Relaxed point defects in SrN6 (Fddd)

Each is one defect in a periodic cell, named by the atoms that it adds and removes. Nearby atoms may have rearranged, and its site needn't be the most stable one. Unless it was free, the lattice is the bulk crystal's, which may come from another functional.

Sr in place of one N atom (N47Sr9, charge -1, atomic moments summing to 1.2 μB), loosely relaxed in r2SCAN+rVV10:
56
Lattice="6.0823 5.7736 5.8064 -6.0823 5.7736 5.8064 6.0823 -5.7736 5.8064" pbc="T T T"
N -1.358 2.16 2.878
N 2.679 0.561 3.077
Sr 2.171 -1.844 4.308
Sr 0.451 1.073 4.415
Sr -0.812 4.385 4.439
N 3.175 3.639 5.585
N 2.341 4.471 5.59
N -4.665 5.101 5.592
N 1.498 5.294 5.556
N 4.169 -0.563 5.738
N -3.807 4.298 5.72
N 5.12 -1.258 5.829
N -2.942 3.506 5.803
N 6.065 -1.96 5.891
N 5.905 2.2 5.902
N 0.034 2.7 6.19
N 1.071 2.12 6.601
Sr 6.817 -4.28 6.81
Sr 3.428 1.539 7.248
N 6.2 5.016 8.278
N 5.265 4.305 8.395
N 8.307 -1.679 8.605
N 3.099 -0.735 8.637
N 5.815 0.632 8.605
N 6.809 1.265 8.631
N 7.805 1.897 8.626
N 4.346 3.588 8.557
N 2.903 6.435 8.6
N 2.25 -1.551 8.67
N -0.656 4.211 8.746
N 0.275 4.934 8.687
N 3.805 7.177 8.662
N 7.383 -2.413 8.756
N -0.116 0.594 8.844
N -1.584 3.483 8.823
N -2.408 6.982 8.895
N -1.43 7.626 8.869
N 0.751 1.315 9.187
N 1.635 2.016 9.527
Sr -0.761 9.946 10.049
Sr 2.543 4.421 10.366
N 5.973 4.627 11.208
N 4.847 5.324 11.298
N 10.767 0.532 11.523
N 9.937 1.368 11.605
N 6.197 3.424 11.574
N 1.686 6.536 11.575
N 0.751 7.251 11.624
N 4.569 0.646 11.679
N 9.119 2.201 11.735
N 3.797 1.523 11.821
N 3.05 2.412 12.011
Sr 6.781 1.484 12.942
Sr 4.048 7.111 12.945
N 3.137 4.821 14.28
N 7.486 3.405 14.548

Sr in place of one N atom (N47Sr9, charge -3, atomic moments summing to 1.2 μB), loosely relaxed in r2SCAN+rVV10:
56
Lattice="6.0823 5.7736 5.8064 -6.0823 5.7736 5.8064 6.0823 -5.7736 5.8064" pbc="T T T"
Sr 0.676 1.341 1.725
N 2.926 0.753 2.905
N -1.37 2.336 2.994
Sr 2.582 -1.56 4.397
Sr -0.801 4.418 4.561
N 1.675 0.688 5.482
N 0.785 1.446 5.562
N -0.103 2.218 5.691
N -3.02 3.467 5.725
N 3.204 3.548 5.738
N 5.922 2.088 5.793
N -3.867 4.271 5.849
N 2.308 4.313 5.769
N 1.421 5.09 5.767
N 5.115 -1.525 5.903
N -4.723 5.083 5.936
N 4.377 -0.711 6.329
Sr 3.618 1.415 7.392
Sr 0.632 6.99 7.412
N -0.772 4.655 8.184
N 1.209 1.079 8.304
N -0.038 0.653 8.501
N -1.704 3.745 8.464
N 7.397 -2.163 8.729
N 8.3 -1.401 8.695
N 1.693 2.248 8.665
N 7.778 2.178 8.701
N 4.589 3.521 8.671
N 2.995 6.507 8.681
N -2.301 7.333 8.704
N -1.438 8.141 8.664
N 2.323 -1.568 8.848
N 5.948 0.696 8.846
N 6.866 1.435 8.79
N 5.497 4.26 8.763
N 3.848 7.31 8.763
N 3.221 -0.813 8.933
N 6.399 5.008 8.896
N 0.182 4.976 9.003
Sr 2.382 4.399 9.902
Sr -0.226 2.547 10.097
N 4.373 0.937 11.514
N 4.465 5.063 11.51
N 3.43 1.631 11.574
N 9.963 1.65 11.565
N 5.359 4.293 11.616
N 0.747 7.106 11.614
N 2.472 2.335 11.669
N 6.25 3.526 11.684
N 1.66 6.355 11.656
N 10.859 0.761 11.768
N 8.815 2.015 11.797
Sr 3.942 7.258 13.068
N 3.114 5.134 14.502
N 7.501 3.448 14.617
Sr 5.369 4.519 15.886

Sr in place of one N atom (N47Sr9, charge +2, atomic moments summing to 0.6 μB), loosely relaxed in r2SCAN+rVV10:
56
Lattice="6.0823 5.7736 5.8064 -6.0823 5.7736 5.8064 6.0823 -5.7736 5.8064" pbc="T T T"
Sr 0.929 1.369 2.304
N -1.402 2.305 2.939
Sr 2.385 -1.566 4.408
N 1.661 0.795 5.412
N 0.748 1.535 5.55
N 5.887 2.087 5.716
N -0.154 2.279 5.701
N 3.054 3.56 5.804
N -4.837 5.397 5.79
N 5.741 -1.584 5.933
N 4.801 -0.88 5.913
N -3.058 3.848 5.939
N 2.173 4.339 5.857
N -3.939 4.622 5.873
N 1.29 5.124 5.876
Sr 3.81 1.378 7.154
N 0.828 1.316 8.326
N -0.01 0.479 8.364
N 1.608 2.206 8.419
N -2.882 6.105 8.636
N 2.859 6.589 8.639
N -1.483 8.001 8.631
N 3.057 -0.648 8.665
N 5.939 0.761 8.681
N 6.877 1.472 8.693
N 7.818 2.184 8.68
N 4.394 3.507 8.651
N 5.351 4.189 8.722
N 0.061 5.128 8.685
N -2.182 7.056 8.66
N 3.767 7.332 8.715
N 2.207 -1.464 8.75
N 8.386 -1.313 8.78
N -0.669 4.219 8.78
N 6.3 4.878 8.822
N 7.477 -2.058 8.869
N -1.398 3.286 8.922
Sr 2.402 4.539 10.003
Sr 5.231 -1.264 10.159
Sr -0.854 9.978 10.179
Sr 0.145 1.931 10.668
N 4.427 1.046 11.51
N 4.468 5.146 11.498
N 0.764 7.179 11.53
N 3.464 1.703 11.573
N 5.387 4.416 11.618
N 1.711 6.483 11.561
N 9.75 1.297 11.738
N 8.922 2.124 11.69
N 2.482 2.381 11.668
N 6.311 3.695 11.712
N 10.622 0.492 11.818
Sr 3.788 7.271 12.942
Sr 6.745 1.498 13.055
N 3.221 5.197 14.53
N 7.439 3.502 14.672

Sr in place of one N atom (N47Sr9, charge -2, atomic moments summing to 1.9 μB), loosely relaxed in r2SCAN+rVV10:
56
Lattice="6.0823 5.7736 5.8064 -6.0823 5.7736 5.8064 6.0823 -5.7736 5.8064" pbc="T T T"
Sr 0.67 1.374 1.724
N 2.885 0.739 2.93
N -1.4 2.364 2.955
Sr 2.557 -1.577 4.395
Sr -0.812 4.422 4.462
N 1.692 0.654 5.596
N 0.801 1.421 5.612
N -0.09 2.196 5.672
N -2.995 3.529 5.709
N 5.933 2.109 5.755
N 3.171 3.535 5.753
N -3.858 4.318 5.831
N 2.26 4.285 5.789
N 1.362 5.045 5.795
N -4.731 5.11 5.919
N 5.197 -1.622 5.991
N 4.501 -0.71 6.254
Sr 3.762 1.435 7.302
Sr 0.614 6.956 7.413
N -0.756 4.667 8.289
N 1.104 1.112 8.351
N -0.036 0.593 8.531
N -1.662 3.713 8.517
N 1.737 2.174 8.601
N 3.007 6.492 8.622
N 7.432 -2.139 8.709
N 8.323 -1.364 8.706
N 6.857 1.464 8.749
N 7.75 2.228 8.662
N 4.58 3.514 8.707
N -2.336 7.314 8.711
N 3.837 7.318 8.717
N -1.469 8.116 8.659
N 2.271 -1.548 8.791
N 3.144 -0.755 8.808
N 5.956 0.705 8.798
N 5.471 4.278 8.795
N 6.353 5.048 8.921
N 0.246 4.908 9.066
Sr 2.456 4.469 9.982
Sr -0.198 2.514 10.118
N 4.353 0.897 11.491
N 3.421 1.605 11.541
N 9.954 1.636 11.544
N 2.473 2.325 11.621
N 4.492 5.088 11.599
N 0.769 7.142 11.592
N 10.851 0.753 11.733
N 8.801 1.995 11.748
N 6.248 3.512 11.708
N 5.372 4.297 11.671
N 1.689 6.404 11.651
Sr 3.889 7.324 13.062
N 3.126 5.185 14.541
N 7.477 3.437 14.625
Sr 5.318 4.442 15.977

Sr in place of one N atom (N47Sr9, charge -4, atomic moments summing to 0.6 μB), loosely relaxed in r2SCAN+rVV10:
56
Lattice="6.0823 5.7736 5.8064 -6.0823 5.7736 5.8064 6.0823 -5.7736 5.8064" pbc="T T T"
Sr 0.585 1.32 1.672
N 2.925 0.785 2.883
N -1.367 2.381 3.04
Sr 2.687 -1.747 4.504
Sr -0.787 4.407 4.693
N 1.717 0.604 5.498
N 0.83 1.368 5.559
N -0.055 2.147 5.675
N -3.061 3.4 5.718
N 3.227 3.513 5.732
N 5.915 2.059 5.817
N 2.329 4.281 5.771
N 1.451 5.065 5.785
N 5.17 -1.521 5.898
N -3.894 4.217 5.855
N -4.732 5.045 5.951
N 4.468 -0.724 6.41
Sr 3.644 1.394 7.411
Sr 0.711 7.074 7.37
N -0.744 4.613 8.053
N 1.232 1.056 8.281
N -0.029 0.67 8.442
N -1.683 3.739 8.369
N 1.707 2.25 8.585
N 7.377 -2.17 8.729
N 8.277 -1.407 8.691
N 7.774 2.172 8.659
N 4.6 3.525 8.672
N -2.3 7.364 8.699
N -1.432 8.171 8.68
N 6.874 1.425 8.809
N 5.519 4.254 8.777
N 2.344 -1.49 8.888
N 5.964 0.683 8.926
N 0.169 5.005 8.893
N 6.431 4.986 8.921
N 2.951 6.601 8.856
N 3.83 7.376 8.874
N 3.272 -0.775 9.017
Sr 2.362 4.399 9.833
Sr -0.233 2.56 10.04
N 9.927 1.793 11.35
N 4.341 0.945 11.527
N 4.404 5.083 11.473
N 3.395 1.636 11.568
N 2.434 2.337 11.641
N 5.286 4.301 11.606
N 0.727 7.06 11.641
N 10.865 0.889 11.698
N 6.165 3.527 11.696
N 1.625 6.293 11.685
N 8.775 1.957 11.847
Sr 3.94 7.229 13.061
N 3.088 5.132 14.493
N 7.494 3.567 14.614
Sr 5.327 4.62 15.936

N in place of one Sr atom (N49Sr7, charge +1), loosely relaxed in r2SCAN+rVV10:
56
Lattice="6.0823 5.7736 5.8064 -6.0823 5.7736 5.8064 6.0823 -5.7736 5.8064" pbc="T T T"
N 0.345 1.959 2.619
N -0.939 2.063 2.759
N 2.924 0.947 3.073
Sr 2.293 -1.368 4.327
N 2.301 4.391 5.625
N 1.458 5.215 5.565
N 4.374 -0.466 5.652
N 0.692 1.533 5.741
N -0.165 2.349 5.722
N 3.152 3.574 5.653
N 5.25 -1.256 5.783
N 1.54 0.722 5.787
N -2.926 3.631 5.788
N -3.814 4.426 5.809
N -4.677 5.217 5.803
N 6.108 -2.05 5.891
N 5.986 2.293 5.945
Sr 3.723 1.482 7.209
N 8.238 -2.6 8.504
N 3.473 6.192 8.537
N 4.523 6.661 8.522
N 6.901 -2.629 8.583
N 3.207 -0.714 8.622
N -0.208 0.609 8.556
N -1.603 3.739 8.648
N -0.664 4.449 8.637
N 2.343 -1.513 8.683
N 0.674 1.39 8.656
N 1.559 2.165 8.712
N 4.263 3.681 8.666
N 5.269 4.294 8.697
N 6.176 5.046 8.725
N 0.28 5.161 8.652
N 5.873 0.816 8.759
N 6.861 1.457 8.792
N 7.852 2.101 8.81
N -2.135 7.295 8.844
N -1.215 8.03 8.754
Sr -0.607 10.165 10.245
Sr 5.188 -1.225 10.297
Sr 2.136 4.228 10.301
N 10.497 0.684 11.243
N 9.783 1.568 11.507
N 1.681 6.529 11.547
N 6.156 3.622 11.577
N 5.267 4.392 11.619
N 4.371 5.163 11.624
N 0.786 7.297 11.635
N 2.992 2.306 11.696
N 3.831 1.5 11.757
N 9.051 2.457 11.814
N 4.69 0.684 11.86
Sr 6.896 1.501 12.966
Sr 3.808 7.384 12.99
N 3.029 3.921 14.322
N 7.565 3.46 14.586

N in place of one Sr atom (N49Sr7, charge -1), loosely relaxed in r2SCAN+rVV10:
56
Lattice="6.0823 5.7736 5.8064 -6.0823 5.7736 5.8064 6.0823 -5.7736 5.8064" pbc="T T T"
N 1.164 1.355 1.551
N 0.753 1 2.521
N -1.763 2.289 3.062
N 3.338 0.596 3.635
Sr -0.851 4.33 4.376
Sr 2.319 -1.57 4.485
N 5.763 1.952 5.688
N 3.096 3.417 5.743
N 0.669 1.339 5.818
N -0.13 2.201 5.788
N 2.229 4.218 5.799
N 1.361 5.01 5.826
N 5.253 -1.615 5.943
N 1.46 0.468 5.901
N -2.845 3.491 5.888
N -3.879 4.07 5.933
N -4.897 4.649 5.97
N 4.273 -0.984 6.175
Sr 3.647 1.275 7.158
Sr 0.724 7.162 7.274
N 4.817 3.685 8.38
N 1.606 2.341 8.539
N -1.422 8.09 8.527
N 2.855 6.233 8.617
N 7.292 -1.788 8.668
N 8.317 -1.226 8.669
N -0.068 0.692 8.735
N 0.77 1.516 8.664
N 7.719 2.171 8.695
N 5.769 4.186 8.665
N 2.19 -1.413 8.82
N 5.721 0.922 8.795
N 6.733 1.525 8.753
N -1.672 3.504 8.801
N -0.819 4.316 8.784
N 0.034 5.127 8.802
N 3.601 7.153 8.761
N 2.999 -0.563 8.935
N -2.093 7.223 8.984
Sr -0.811 10.059 10.14
Sr 2.173 4.328 10.209
N 3.339 2.251 10.965
N 3.994 1.38 11.38
N 0.12 3.521 11.507
N 6.148 3.476 11.537
N 5.295 4.289 11.534
N 4.444 5.104 11.487
N 10.58 0.486 11.573
N 9.742 1.296 11.602
N 0.658 7.074 11.595
N 8.881 2.115 11.663
N 1.633 6.419 11.711
N 4.673 0.5 11.796
Sr 3.832 7.184 13.076
N 7.455 3.516 14.544
N 3.28 5.113 14.481

N in place of one Sr atom (N49Sr7, charge -3), loosely relaxed in r2SCAN+rVV10:
56
Lattice="6.0823 5.7736 5.8064 -6.0823 5.7736 5.8064 6.0823 -5.7736 5.8064" pbc="T T T"
N 0.873 -0.211 2.853
N -1.58 2.357 3.019
N 3.536 0.77 3.779
Sr 2.422 -1.398 4.475
N 3.057 3.43 5.511
N 2.249 4.275 5.634
N 5.918 2.073 5.652
N -4.731 4.954 5.716
N 1.426 5.115 5.727
N -0.083 2.29 5.849
N -2.876 3.5 5.785
N -3.819 4.226 5.765
N 5.371 -1.556 5.889
N 0.726 1.432 5.903
N 1.522 0.573 6.017
N 4.473 -0.838 6.199
Sr 3.76 1.499 7.234
N 5.141 4.103 8.097
N 4.027 3.568 8.485
N 5.878 5.019 8.539
N -1.26 8.189 8.501
N 7.324 -1.928 8.6
N 8.302 -1.287 8.598
N 7.793 2.335 8.64
N 2.272 -1.317 8.72
N -0.241 0.648 8.707
N 0.651 1.425 8.737
N 6.85 1.627 8.741
N 1.534 2.194 8.708
N -1.619 3.584 8.706
N -0.735 4.364 8.672
N 0.148 5.142 8.669
N 2.802 6.502 8.701
N 5.908 0.926 8.825
N 3.664 7.318 8.777
N 3.107 -0.5 8.876
N -1.919 7.353 9.035
Sr 5.289 -1.378 10.143
Sr 2.342 4.289 10.069
Sr -0.767 10.106 10.17
N 0.157 3.499 11.374
N 6.186 3.52 11.4
N 5.355 4.355 11.435
N 4.529 5.195 11.445
N 10.582 0.532 11.555
N 9.782 1.378 11.588
N 8.957 2.232 11.649
N 3.102 2.29 11.578
N 0.746 7.107 11.573
N 3.872 1.422 11.671
N 1.652 6.364 11.708
N 4.673 0.544 11.792
Sr 6.858 1.47 12.994
Sr 3.801 7.231 13.03
N 7.505 3.647 14.409
N 3.223 5.127 14.424

N in place of one Sr atom (N49Sr7, charge -5), loosely relaxed in r2SCAN+rVV10:
56
Lattice="6.0823 5.7736 5.8064 -6.0823 5.7736 5.8064 6.0823 -5.7736 5.8064" pbc="T T T"
N -1.386 2.174 3.175
N 3.017 0.897 3.29
Sr 2.07 -1.354 4.183
N 2.978 3.524 5.535
N -3.612 4.493 5.463
N -2.878 3.567 5.596
N 5.224 -1.382 5.689
N 4.328 -0.601 5.736
N 2.205 4.4 5.651
N 1.41 5.27 5.729
N 1.497 0.711 5.959
N 0.697 1.574 5.977
N -0.107 2.441 6.042
Sr 3.819 1.701 7.294
N 5.063 3.898 7.717
N 7.358 4.064 7.688
N 6.276 4.177 8.341
N 3.28 -0.694 8.527
N 3.984 3.79 8.498
N 2.319 -1.376 8.555
N 8.407 -1.326 8.627
N 7.367 -1.876 8.671
N -1.692 3.639 8.722
N -0.782 4.387 8.674
N 0.139 5.122 8.66
N -0.303 0.656 8.794
N 0.629 1.385 8.842
N 1.553 2.114 8.847
N -1.241 8.135 8.784
N 5.75 0.846 8.92
N 2.726 6.653 8.852
N 3.713 7.308 8.922
N -2.159 7.394 8.949
N 6.841 1.311 9.018
N 7.925 1.759 9.141
Sr 5.323 -1.378 10.132
Sr 2.377 4.291 10.089
Sr -0.621 10.139 10.681
N 1.757 -0.372 11.092
N 0.019 3.611 11.413
N -0.131 7.707 11.421
N 10.475 0.716 11.528
N 4.54 5.356 11.545
N 6.112 3.606 11.642
N 5.325 4.481 11.627
N 0.782 6.998 11.625
N 9.722 1.595 11.68
N 4.678 0.61 11.848
N 3.901 1.515 11.797
N 3.155 2.409 11.769
N 8.946 2.479 11.855
N 1.708 6.29 11.853
Sr 6.828 1.539 13.122
Sr 3.677 7.371 13.129
N 7.437 3.725 14.442
N 3.376 4.991 14.408

N in place of one Sr atom (N49Sr7, charge -2, atomic moments summing to 0.6 μB), loosely relaxed in r2SCAN+rVV10:
56
Lattice="6.0823 5.7736 5.8064 -6.0823 5.7736 5.8064 6.0823 -5.7736 5.8064" pbc="T T T"
N 0.53 1.206 1.669
N 0.643 0.611 2.601
N 3.298 0.44 3.176
N -1.769 2.3 3.169
Sr 2.065 -1.497 4.305
Sr -0.8 4.336 4.4
N 5.811 1.974 5.642
N 1.583 0.643 5.786
N 0.726 1.451 5.802
N 3.151 3.503 5.829
N -4.84 4.782 5.806
N 1.385 5.063 5.84
N 5.251 -1.384 5.882
N -0.131 2.256 5.866
N -3.82 4.223 5.932
N 2.268 4.286 5.852
N 4.177 -0.878 5.964
N -2.776 3.667 6.048
Sr 3.755 1.354 7.228
Sr 0.747 7.185 7.307
N 2.925 6.236 8.483
N -0.057 0.574 8.63
N 5.916 0.593 8.618
N 6.828 1.342 8.608
N 7.718 2.112 8.585
N 1.609 2.241 8.624
N -1.414 8.081 8.562
N 0.775 1.408 8.655
N 4.653 3.409 8.652
N 3.629 7.159 8.742
N 2.243 -1.462 8.842
N 8.34 -1.439 8.758
N -0.775 4.238 8.817
N 0.076 5.053 8.762
N -2.116 7.148 8.786
N 7.445 -2.178 8.91
N 3.057 -0.61 8.886
N -1.623 3.426 8.906
N 5.62 3.963 9.027
Sr 2.329 4.314 10.116
Sr -0.818 10.061 10.137
N 10.489 0.649 11.282
N 9.636 1.433 11.414
N 1.795 6.61 11.432
N 0.761 7.178 11.436
N 3.923 1.459 11.536
N 3.069 2.25 11.453
N 4.795 0.658 11.643
N 8.762 2.226 11.568
N 0.22 3.882 11.599
N 4.428 5.171 11.578
N 5.296 4.39 11.746
N 6.176 3.622 11.864
Sr 3.816 7.203 13.085
N 3.18 5.074 14.436
N 7.511 3.462 14.646
